Relaxed structures: IrMg on amorphous ZrO2

The learned potential PET-MAD made the oxide and the electrode by melting and quenching. DFT then relaxed the atoms toward forces of 0.1 eV/Å.

A periodic stack of oxide and electrode (Ir33Mg32O84Zr42), relaxed in r2SCAN:
191
Lattice="10.5 0 0 0 10.5 0 0 0 25.2591" pbc="T T T"
O 8.812 0.627 -0.002
O 3.358 4.788 0.004
O 5.818 0.049 0.08
Zr 3.724 2.602 0.446
Zr 1.422 6.059 0.546
Zr 3.991 9.55 0.479
O 8.33 7.556 0.736
Zr 9.694 9.274 0.679
Zr 10.369 2.382 1.115
O 0.486 0.319 1.303
Zr 7.083 0.989 1.284
O 0.683 4.352 1.399
O 0.527 7.744 1.428
O 5.62 2.708 1.457
O 5.358 8.231 1.472
O 8.355 2.784 1.62
O 3.611 0.761 1.712
Zr 6.99 4.347 1.888
O 5.352 5.754 1.937
O 8.055 9.74 1.921
O 3.167 3.194 2.278
O 2.486 6.121 2.399
Zr 7.312 7.879 2.439
O 2.923 8.887 2.38
Zr 1.92 0.465 2.831
O 8.013 5.855 2.85
O 0.814 2.252 2.962
Zr 4.161 7.264 3.001
O 6.205 0.92 3.22
Zr 1.681 4.123 3.41
Zr 4.702 2.449 3.47
Zr 1.288 7.675 3.525
O 6.291 3.822 3.817
O 0.42 5.775 3.835
O 8.665 8.14 3.946
O 0.791 9.666 3.877
O 5.905 7.523 4.06
O 8.783 0.664 4.295
O 3.141 1.136 4.403
O 3.519 4.117 4.444
Zr 9.103 6.187 4.565
O 2.931 7.499 4.637
Zr 6.982 0.712 5.153
O 8.736 4.302 5.313
Zr 9.739 9.772 5.303
O 1.196 3.511 5.391
O 5.349 2.123 5.499
O 0.225 7.732 5.536
O 5.369 9.894 5.58
Zr 6.69 3.863 5.842
Zr 6.49 8.083 5.953
Zr 3.788 0.474 6.187
O 7.912 6.614 6.212
O 7.872 9.579 6.17
Zr 9.949 2.816 6.32
O 7.735 2.194 6.432
Zr 3.077 3.963 6.373
O 10.349 0.734 6.556
O 5.03 4.651 6.649
O 2.286 5.674 6.979
Zr 1.742 7.612 7.011
O 2.61 9.562 6.973
O 3.299 2.096 7.439
O 5.383 7.566 7.417
Mg 9.049 6.018 7.781
Mg 5.298 5.75 8.252
Mg 9.953 0.787 8.531
Mg 7.513 2.309 8.516
Ir 9.915 3.544 8.749
Mg 1.486 5.314 8.842
Mg 1.921 2.513 8.924
Mg 2.056 9.78 8.922
Mg 5.038 8.73 8.956
Mg 4.705 1.468 9.116
Ir 0.325 7.637 9.316
Ir 7.548 4.825 9.486
Ir 6.813 0.025 9.86
Mg 7.79 7.789 9.923
Ir 3.02 7.345 9.977
Ir 3.463 4.761 10.461
Ir 9.807 5.57 10.507
Ir 9.709 9.741 10.508
Ir 1.265 0.901 10.822
Mg 5.845 3.625 10.947
Ir 5.344 6.306 10.858
Ir 3.785 10.097 10.902
Ir 3.445 2.412 11.183
Mg 8.921 1.882 11.282
Ir 1.51 8.859 11.417
Mg 0.904 3.471 11.591
Ir 5.69 8.672 11.692
Ir 7.665 5.775 11.877
Mg 1.895 6.187 12.13
Ir 7.859 9.884 12.104
Mg 9.546 7.785 12.25
Mg 5.635 1.015 12.27
Mg 0.044 0.112 13.137
Ir 10.011 5.294 13.083
Mg 2.79 0.881 13.188
Mg 3.805 3.858 13.434
Ir 5.604 6.685 13.392
Mg 3.488 8.526 13.426
Mg 7.605 3.785 13.491
Ir 9.989 2.696 13.841
Ir 7.895 1.101 13.94
Ir 6.394 9.081 14.132
Mg 0.75 7.571 14.396
Mg 8.107 6.683 14.573
Ir 8.927 9.214 14.598
Ir 5.513 2.173 14.708
Ir 1.38 4.978 14.855
Ir 3.521 6.182 14.856
Ir 5.814 4.769 15.161
Ir 1.776 9.97 15.25
Ir 4.563 10.062 15.464
Ir 3.224 1.7 15.701
Ir 9.317 4.559 15.696
Ir 9.802 0.929 15.865
Ir 7.671 2.681 15.992
Ir 1.117 2.81 16.051
Mg 5.644 7.521 16.129
Mg 3.699 4.307 16.734
Mg 2.858 8.082 16.674
Mg 10.271 8.872 16.716
Mg 7.45 10.156 16.684
Mg 5.379 1.655 17.187
Mg 7.417 5.378 17.312
Zr 0.413 5.281 17.386
O 6.985 7.372 17.542
Mg 1.51 0.632 17.592
O 0.528 7.412 17.811
Mg 9.418 2.449 17.955
O 4.527 4.865 18.633
O 3.206 7.867 18.678
O 7.322 9.867 18.835
O 5.172 1.52 19.138
O 10.453 3.825 19.079
O 8.287 5.818 19.186
Zr 7.648 7.786 19.318
O 1.95 10.131 19.357
O 8.103 2.391 19.552
Zr 1.226 8.074 19.591
O 1.821 6.057 19.841
Zr 4.044 6.517 19.816
O 9.651 8.531 19.932
O 2.873 2.486 19.964
Zr 4.891 3.436 20.049
Zr 6.962 0.799 20.144
Zr 3.498 0.568 20.205
O 5.872 7.408 20.219
Zr 1.477 4.133 20.435
Zr 8.539 4.241 20.382
O 6.479 4.446 20.908
O 3.573 4.688 21.098
O 5.331 10.133 21.195
O 10.265 5.002 21.285
O 5.697 2.164 21.6
O 3.731 7.538 21.646
O 8.127 0.216 21.711
O 1.05 8.415 21.721
Zr 9.594 9.177 21.904
O 7.878 7.98 21.997
O 3.033 0.741 22.102
O 8.577 3.095 22.194
Zr 5.705 8.258 22.21
O 1.496 3.469 22.462
O 10.465 0.467 22.706
O 8.129 5.323 22.914
Zr 6.5 3.926 23.032
Zr 5.133 0.783 23.177
Zr 10.097 4.473 23.228
Zr 3.206 4.557 23.176
O 5.032 5.485 23.196
Zr 2.497 8.061 23.204
Zr 8.681 1.43 23.361
O 4.318 9.199 23.535
Zr 1.71 0.978 23.634
O 1.808 6.078 23.559
O 4.442 2.999 23.69
O 6.824 2.046 23.964
Zr 8.255 7.009 24.042
O 9.536 8.655 23.95
O 6.284 7.504 24.109
O 9.886 2.825 24.362
O 1.78 9.59 24.363
O 3.619 0.847 24.56
O 10.025 5.88 24.641
O 6.725 4.868 25.138
O 1.724 2.325 25.173
Zr 5.061 6.25 25.234
O 3.282 7.456 25.181

A periodic stack of oxide and electrode (Ir33Mg32O84Zr42), relaxed in r2SCAN:
191
Lattice="10.5 0 0 0 10.5 0 0 0 26.074" pbc="T T T"
Zr 2.216 2.865 0.123
O 5.773 9.928 0.151
Zr 7.133 1.233 0.291
O 0.754 4.58 0.332
O 3.151 0.838 0.712
Zr 9.51 3.464 0.74
O 8.2 5.07 0.992
Zr 9.561 8.89 1.153
O 0.627 2.173 1.318
O 0.537 7.18 1.276
O 3.289 6.476 1.353
O 3.529 3.263 1.722
O 0.911 9.735 1.722
O 8.127 2.474 1.812
Zr 2.475 8.363 1.821
O 6.065 1.154 2.077
O 5.738 5.305 2.228
O 9.069 0.07 2.311
Zr 4.088 1.206 2.424
Zr 3.828 5.015 2.699
O 8.977 7.71 2.809
Zr 0.459 0.847 2.921
Zr 7.495 4.62 2.908
O 9.628 4.64 2.942
O 3.809 9.6 2.858
Zr 0.186 6.29 3.125
O 2.333 1.649 3.531
Zr 7.718 1.024 3.605
O 1.765 7.828 3.603
O 6.826 2.988 3.855
O 1.981 5.3 3.872
O 6.584 9.626 3.861
O 9.627 1.882 4.118
O 4.663 1.083 4.536
O 4.679 4.337 4.505
O 4.075 7.155 4.505
O 7.364 5.971 4.55
Zr 7.869 8.16 4.558
Zr 4.766 9.198 4.701
O 8.985 9.795 4.772
O 1.037 10.454 4.886
O 10.489 6.918 5.077
Zr 2.173 6.674 5.441
Zr 2.641 1.155 5.473
Zr 5.69 2.704 5.501
Zr 5.465 5.963 5.547
O 7.442 1.533 5.74
O 6.08 7.972 5.809
Zr 10.45 9.138 6.036
Zr 9.645 1.986 6.119
O 3.555 9.91 6.199
O 1.202 2.406 6.373
O 8.942 3.821 6.363
O 8.721 7.873 6.497
O 3.882 2.428 6.716
O 3.688 5.682 6.728
Zr 9.469 5.749 6.73
O 6.062 4.328 6.759
O 1.055 5.44 6.884
O 1.554 8.136 7.018
O 9.985 0.18 7.202
Zr 2.398 3.938 7.373
Mg 7.534 3.54 7.867
Mg 2.787 9.412 8.093
Mg 7.677 8.075 8.167
Mg 4.65 1.396 8.342
Mg 4.959 5.174 8.449
Mg 1.082 6.546 8.798
Mg 9.151 0.434 8.9
Ir 8.863 5.675 9.155
Ir 6.877 1.34 9.849
Ir 2.629 4.479 9.796
Ir 9.041 3.027 9.862
Ir 6.777 4.462 10.186
Ir 6.71 6.943 10.247
Ir 3.36 0.455 10.306
Mg 1.234 2.089 10.352
Ir 7.447 9.444 10.524
Ir 0.204 4.705 10.737
Mg 4.704 2.899 10.806
Mg 4.285 8.592 10.857
Ir 4.468 5.889 10.963
Mg 1.22 9.649 11.236
Mg 9.466 7.154 11.329
Ir 9.237 0.792 11.399
Ir 1.988 6.601 11.431
Ir 7.429 2.739 11.951
Mg 5.784 0.406 12.141
Ir 10.121 2.93 12.561
Ir 6.419 8.139 12.552
Mg 6.46 5.36 12.741
Mg 2.998 4.235 12.767
Ir 8.844 9.259 12.818
Mg 3.129 1.125 13.079
Ir 0.484 5.297 13.2
Ir 3.884 7.011 13.203
Ir 0.372 0.631 13.503
Ir 5.491 2.883 13.609
Mg 1.282 8.084 13.786
Mg 8.156 1.294 13.939
Ir 4.601 9.288 14.05
Mg 9.026 7.03 14.395
Ir 1.298 2.966 14.55
Mg 8.87 4.09 14.512
Ir 4.645 5.098 14.691
Ir 7.16 9.531 14.838
Mg 5.994 7.218 15.145
Ir 5.363 0.888 15.231
Mg 2.12 5.476 15.264
Ir 9.722 9.779 15.304
Ir 3.561 2.854 15.585
Mg 2.27 10.438 15.587
Ir 3.184 7.746 15.82
Ir 6.346 3.305 16.011
Mg 10.297 1.724 16.181
Ir 7.568 5.456 16.195
Ir 7.755 1.11 16.446
Ir 0.565 8.29 16.757
Mg 4.932 9.381 16.899
Mg 10.135 5.673 16.951
Mg 8.159 7.931 16.959
Mg 4.684 5.316 17.262
Mg 1.989 3.733 17.675
Mg 5.399 1.752 17.905
Mg 8.495 3.384 17.892
Ir 2.225 6.513 17.901
O 10.468 3.98 18.04
Mg 9.14 10.297 18.202
O 7.676 8.927 18.537
O 4.805 10.155 18.752
Zr 0.419 7.99 19.342
O 5.505 2.736 19.68
O 2.071 3.476 19.746
O 8.702 3.55 19.9
O 10.095 9.907 19.896
Zr 0.298 4.553 19.983
Zr 6.46 9.178 19.998
Zr 3.19 6.583 20.192
O 9.786 6.434 20.254
Zr 3.522 9.929 20.323
O 4.775 7.923 20.513
O 2.122 8.472 20.533
Zr 3.817 3.229 20.729
O 7.522 0.231 20.84
Zr 7.082 3.41 20.937
O 4.618 5.166 21.027
O 2.847 1.206 21.076
O 7.284 7.863 21.311
O 1.801 5.71 21.436
O 5.097 10.314 21.392
Zr 9.329 10.299 21.725
O 7.346 5.217 21.752
O 10.395 4.069 22.147
Zr 8.833 6.696 22.06
O 5.401 2.596 22.3
Zr 5.648 6.626 22.252
O 10.161 8.545 22.251
O 7.946 2.25 22.454
O 0.023 1.17 22.621
O 2.908 3.42 22.584
Zr 6.379 0.585 22.72
Zr 2.03 1.478 22.962
Zr 1.532 4.859 23.184
O 3.944 7.126 23.268
O 10.348 6.405 23.441
O 7.979 9.987 23.369
O 2.381 10.03 23.488
Zr 9.479 2.836 23.596
Zr 1.241 8.279 23.623
O 7.37 6.98 23.654
O 5.46 9.434 23.754
O 5.501 5.216 23.889
Zr 4.941 3.264 24.236
O 1.012 2.897 24.316
O 5.923 1.383 24.618
O 3.365 1.764 24.557
O 1.836 6.461 24.61
O 9.078 4.608 24.777
Zr 7.049 8.741 24.962
Zr 4.111 10.244 25.144
O 3.344 4.387 25.183
Zr 3.911 6.507 25.241
O 0.24 8.567 25.191
O 8.864 2.07 25.387
Zr 7.125 5.523 25.369
Zr 10.358 6.3 25.554
O 6.347 3.612 25.671
O 5.821 7.08 25.766
O 3.228 8.528 25.782
O 8.571 7.365 25.908
O 8.25 9.992 26.065

A periodic stack of oxide and electrode (Ir33Mg32O84Zr42), relaxed in r2SCAN:
191
Lattice="10.5 0 0 0 10.5 0 0 0 25.6189" pbc="T T T"
Zr 3.773 4.381 0.038
Zr 7.38 9.74 0.046
O 5.333 2.84 0.12
Zr 4.366 0.917 0.164
O 2.676 2.468 0.171
O 1.546 8.421 0.188
Zr 7.417 2.384 0.413
O 9.272 3.378 0.539
O 0.556 0.967 0.732
O 2.863 6.105 0.738
O 9.548 8.91 0.754
O 2.893 10.47 1.04
O 8.487 0.726 1.077
O 7.745 6.036 1.207
O 0.426 6.166 1.226
O 6.079 0.571 1.258
Zr 5.849 7.014 1.501
O 4.539 8.517 1.608
O 1.021 3.522 1.931
Zr 9.315 7.042 1.932
Zr 2.57 8.65 1.946
O 7.079 8.696 1.945
Zr 1.959 1.466 2.24
O 3.886 4.26 2.203
O 7.297 3.21 2.357
O 4.07 1.59 2.452
Zr 2.042 5.253 2.513
Zr 9.676 10.29 2.45
Zr 9.369 3.581 2.7
O 1.218 10.034 2.854
O 10.228 1.696 3.089
Zr 5.352 2.944 3.137
Zr 5.551 9.969 3.089
O 9.603 5.456 3.301
O 5.52 6.536 3.357
O 2.211 7.133 3.438
O 9.726 8.377 3.356
O 3.648 9.644 3.705
O 6.212 1.13 4.082
O 8.76 0.024 4.378
O 1.913 1.671 4.368
O 2.178 4.69 4.535
O 9.229 3.323 4.763
O 4.7 3.31 4.92
O 6.13 9.088 4.903
O 6.779 4.84 5.123
O 8.056 7.12 5.11
Zr 10.321 1.605 5.217
Zr 6.023 6.923 5.194
Zr 2.526 10.201 5.292
Zr 9.501 8.591 5.381
Zr 2.315 6.626 5.461
Zr 8.758 5.222 5.595
Zr 2.828 3.033 5.696
O 0.503 10.117 5.687
Zr 7.202 0.364 5.818
O 0.211 6.876 5.838
O 4.283 6.22 6.102
O 2.734 8.45 6.249
O 3.433 1.055 6.353
O 8.96 1.318 6.703
O 0.932 2.801 6.663
Zr 6.106 3.738 6.736
O 8.257 9.346 6.76
O 6.201 1.696 7.049
O 3.854 3.54 7.449
Mg 9.588 2.818 7.846
Mg 0.006 6.543 7.788
Mg 4.284 1.394 8.132
Ir 8.191 4.901 8.059
Mg 4.021 5.557 8.095
Mg 9.524 10.29 8.108
Mg 2.831 8.419 8.27
Mg 1.912 3.519 8.497
Ir 1.647 10.384 9.494
Ir 1.878 6.129 9.592
Ir 0.197 8.381 9.669
Mg 7.176 1.405 9.939
Ir 0.099 1.735 10.045
Mg 6.316 5.175 9.997
Mg 6.602 8.884 9.966
Ir 9.71 5.891 10.087
Ir 4.392 7.226 10.128
Ir 4.072 10.174 10.163
Ir 8.819 3.451 10.43
Ir 2.674 2.005 10.563
Ir 3.585 4.444 10.745
Ir 8.953 10.142 10.673
Ir 0.875 4.075 10.86
Mg 2.231 8.387 11.255
Ir 8.841 7.712 11.472
Mg 4.939 1.644 11.935
Ir 6.374 7.098 11.997
Ir 8.127 5.273 12.154
Ir 4.629 8.974 12.314
Mg 9.977 1.075 12.531
Ir 7.573 2.603 12.482
Ir 3.733 6.433 12.48
Mg 0.803 6.24 12.658
Mg 7.178 10.096 12.703
Mg 5.514 4.483 12.795
Ir 0.07 8.97 12.843
Mg 2.325 0.436 12.879
Mg 2.438 3.547 12.972
Mg 9.97 3.711 13.297
Mg 8.757 7.302 14.098
Mg 2.568 8.372 14.185
Ir 4.739 10.326 14.384
Ir 6.064 1.971 14.469
Mg 5.549 7.419 14.455
Ir 8.617 1.586 14.688
Mg 7.62 4.464 14.724
Ir 3.107 5.618 14.689
Ir 0.869 1.92 14.936
Ir 3.416 2.06 14.945
Ir 10.326 10.126 15.007
Ir 0.974 4.562 15.267
Ir 5.035 4.07 15.455
Mg 7.161 9.823 15.771
Ir 9.503 5.748 16.177
Ir 7.395 7.141 16.329
Mg 1.696 6.928 16.531
Mg 2.173 10.483 16.521
Ir 4.503 9.024 16.605
Mg 9.678 3.03 16.676
Ir 4.544 6.341 16.746
Mg 5.133 1.411 16.889
Mg 2.875 3.782 17.001
Mg 9.522 8.484 17.009
Mg 6.687 4.856 17.39
Mg 6.081 7.712 18.434
O 1.561 6.758 18.458
O 2.17 10.37 18.663
O 4.856 1.466 18.868
O 3.423 4.107 18.925
Zr 4.249 9.879 18.945
Zr 3.45 6.263 19.005
O 9.778 8.821 19.023
O 6.674 4.122 19.194
O 0.187 1.953 19.401
O 6.414 9.524 19.372
Zr 0.518 10.443 19.711
Zr 4.916 3.175 19.879
O 9.477 4.997 19.881
Zr 0.187 6.803 19.889
O 4.402 7.909 19.959
O 6.905 6.823 20.113
Zr 8.015 8.945 20.261
Zr 0.111 3.456 20.663
O 1.393 8.222 20.737
Zr 7.643 4.956 20.758
O 1.308 5.278 20.834
O 9.002 0.026 21.073
O 4.151 5.572 21.118
O 9.218 7.438 21.306
O 1.194 0.22 21.528
O 3.864 2.733 21.568
O 6.206 3.815 21.591
Zr 5.445 7.063 21.618
O 3.732 10.319 21.555
O 8.955 3.045 21.718
O 6.534 1.191 22.049
O 6.932 8.795 22.119
O 1.418 3.074 22.222
Zr 2.581 1.336 22.432
Zr 2.667 4.784 22.365
Zr 2.267 8.689 22.427
Zr 8.567 1.212 22.659
O 7.157 6.116 22.694
O 4.338 8.227 22.783
Zr 5.386 10.091 22.805
Zr 5.7 2.835 23.24
O 2.305 6.644 23.174
Zr 8.777 7.872 23.23
O 0.38 8.288 23.532
O 4.321 1.312 23.699
O 4.222 4.266 23.664
O 2.13 10.284 23.85
O 10.32 1.56 23.949
O 8.888 9.846 23.942
O 7.306 3.709 24.281
O 7.222 1.168 24.4
O 9.489 6.249 24.387
O 1.607 4.54 24.569
Zr 7.444 5.654 24.75
O 7.327 7.813 24.819
O 5.428 9.791 24.799
Zr 1.069 6.628 24.886
Zr 0.337 10.013 24.865
Zr 0.591 2.857 25.338
O 5.514 5.682 25.599

A periodic stack of oxide and electrode (Ir33Mg32O84Zr42), relaxed in r2SCAN:
191
Lattice="10.5 0 0 0 10.5 0 0 0 25.5563" pbc="T T T"
O 6.049 3.887 0
Zr 0.349 7.292 0.027
O 8.158 0.077 0.2
Zr 6.694 1.876 0.187
O 8.546 3.194 0.224
Zr 7.647 5.311 0.16
Zr 4.013 6.519 0.347
Zr 3.969 9.973 0.394
O 2.172 6.022 0.784
O 10.371 1.408 1.01
O 8.202 7.304 1.214
O 0.281 3.93 1.384
O 10.441 9.17 1.413
O 2.587 0.529 1.55
O 5.044 1.176 1.492
O 3.426 8.297 1.494
O 5.787 9.144 1.749
O 2.915 3.756 1.991
O 0.163 6.644 2.021
O 7.778 4.68 2.144
O 5.106 6.247 2.099
O 7.425 1.777 2.168
Zr 9.101 2.987 2.228
Zr 0.782 0.273 2.482
Zr 1.498 5.092 2.563
Zr 3.614 2.119 2.74
Zr 9.271 7.795 2.931
Zr 6.439 0.146 3.038
Zr 4.412 7.94 3.263
O 8.251 9.593 3.31
Zr 6.323 5.188 3.42
O 9.923 1.521 3.579
O 5.086 3.591 3.647
O 1.956 1.545 3.849
O 10.008 4.15 3.812
O 2.705 6.56 3.818
O 7.752 6.742 4.087
O 0.254 9.371 4.092
O 4.839 1.073 4.237
O 5.781 9.073 4.379
O 3.149 9.056 4.522
O 2.058 4.183 4.598
O 10.29 6.792 4.687
O 7.428 1.136 4.802
O 5.18 6.422 4.795
Zr 0.566 2.776 4.918
Zr 9.063 0.025 5.029
O 7.358 4.11 4.95
Zr 1.459 7.978 5.05
Zr 5.986 2.559 5.291
Zr 3.486 5.312 5.45
Zr 9.023 5.324 5.487
Zr 6.777 7.766 5.775
Zr 4.293 10.115 6.063
O 10.309 1.262 6.154
O 4.559 3.791 6.295
O 8.199 9.153 6.287
O 10.088 3.928 6.444
O 2.555 6.645 6.669
O 5.574 1.238 6.831
O 7.735 6.286 6.804
O 5.226 8.441 6.849
Mg 1.208 0.034 6.952
Mg 3.949 2.374 7.54
Mg 10.095 2.487 7.914
Mg 9.351 8.857 7.967
Mg 3.825 7.841 8.134
Mg 1.125 6.664 8.202
Ir 3.217 0.009 8.534
Mg 6.019 0.126 8.67
Mg 7.715 6.323 8.893
Ir 1.946 2.246 9.156
Ir 0.51 0.013 9.378
Mg 3.735 4.5 9.623
Ir 9.969 7.465 10.033
Ir 2.01 8.62 10.075
Mg 7.527 2.784 10.31
Mg 9.787 4.792 10.464
Ir 4.437 6.88 10.481
Ir 6.736 8.222 10.503
Ir 4.466 9.469 10.543
Mg 4.171 1.685 10.556
Ir 10.148 2.126 10.59
Ir 1.754 6.113 10.775
Mg 8.973 9.871 10.963
Ir 6.27 5.236 11.12
Ir 1.704 3.637 11.217
Ir 6.558 0.372 11.328
Mg 1.719 0.433 11.735
Mg 8.437 6.843 12.088
Ir 5.729 2.889 12.271
Ir 0.482 8.284 12.264
Mg 3.765 5.111 12.509
Mg 3.015 8.031 12.54
Ir 8.435 3.991 12.75
Ir 8.377 1.467 12.752
Mg 5.711 7.499 12.869
Ir 3.31 2.555 13.01
Ir 0.362 2.558 13.147
Mg 0.531 5.724 13.124
Mg 4.653 0.215 13.197
Ir 10.167 10.377 13.519
Ir 6.269 4.999 13.685
Mg 7.474 9.781 14.131
Ir 9.667 8.098 14.483
Mg 1.782 0.873 14.601
Mg 6.607 2.42 14.724
Ir 2.083 4.054 14.744
Ir 8.369 5.968 14.695
Ir 3.234 6.374 14.764
Ir 1.711 8.582 14.837
Ir 4.457 8.605 15.023
Ir 10.03 4.051 15.084
Ir 6.019 6.683 15.518
Mg 9.33 1.562 15.588
Ir 3.863 2.119 15.579
Ir 5.467 0.238 15.839
Mg 4.577 4.54 16.041
Mg 0.675 6.312 16.011
Ir 8.144 7.743 16.664
Mg 2.976 10.152 16.68
Mg 10.435 9.46 16.872
Ir 7.792 10.29 16.856
Mg 1.424 2.895 17.009
Mg 8.349 4.822 16.954
Mg 5.723 8.541 17.715
Mg 5.199 1.518 18.06
O 8.396 5.016 18.916
O 0.755 9.604 18.879
Zr 8.198 7.202 19.049
O 6.836 2.259 19.118
O 1.157 3.141 19.101
O 3.307 1.302 19.245
O 5.664 10.153 19.176
Zr 7.747 0.267 19.258
O 6.057 7.093 19.256
O 0.001 6.66 19.4
O 3.326 8.137 19.53
O 4.867 4.33 19.555
Zr 0.942 0.994 19.81
Zr 10.495 4.706 19.924
Zr 6.87 3.966 20.01
Zr 4.375 6.372 20.14
Zr 1.276 8.16 20.096
O 8.528 8.957 20.147
Zr 3.149 3.21 20.227
O 9.513 1.224 20.295
O 2.479 5.195 20.27
Zr 4.059 10.096 20.378
O 8.87 3.908 21.064
O 2.111 9.923 21.16
O 1.748 2.144 21.419
O 7.245 0.315 21.579
O 4.305 1.161 21.699
O 5.589 5.923 21.708
O 6.566 3.131 21.788
O 0.484 5.168 21.846
O 8.52 6.849 21.852
O 0.39 8.363 21.943
O 3.237 7.099 21.993
O 4.806 9.098 22.047
Zr 8.525 1.925 22.17
O 3.692 3.731 22.184
Zr 8.784 8.874 22.192
Zr 2.343 5.33 22.739
Zr 9.137 5.25 22.826
Zr 5.708 0.386 22.986
O 9.451 0.197 23.057
Zr 5.377 7.351 23.138
Zr 2.292 8.721 23.127
Zr 2.741 1.917 23.243
O 9.601 3.176 23.379
Zr 5.525 3.922 23.426
O 6.973 8.736 23.359
O 7.308 4.994 23.666
O 7.188 1.746 23.777
O 1.527 6.791 23.918
O 3.276 10.495 23.943
O 4.238 5.542 24.026
O 4.695 2.165 24.105
O 1.888 3.765 24.079
O 1.02 1.36 24.313
O 3.941 8.126 24.529
O 9.255 8.428 24.551
O 1.246 9.094 24.826
O 9.614 5.638 24.851
O 5.764 10.313 24.989
Zr 10.11 10.39 25.016
Zr 0.21 3.086 25.061
O 6.194 6.917 25.126
Zr 7.321 8.759 25.501
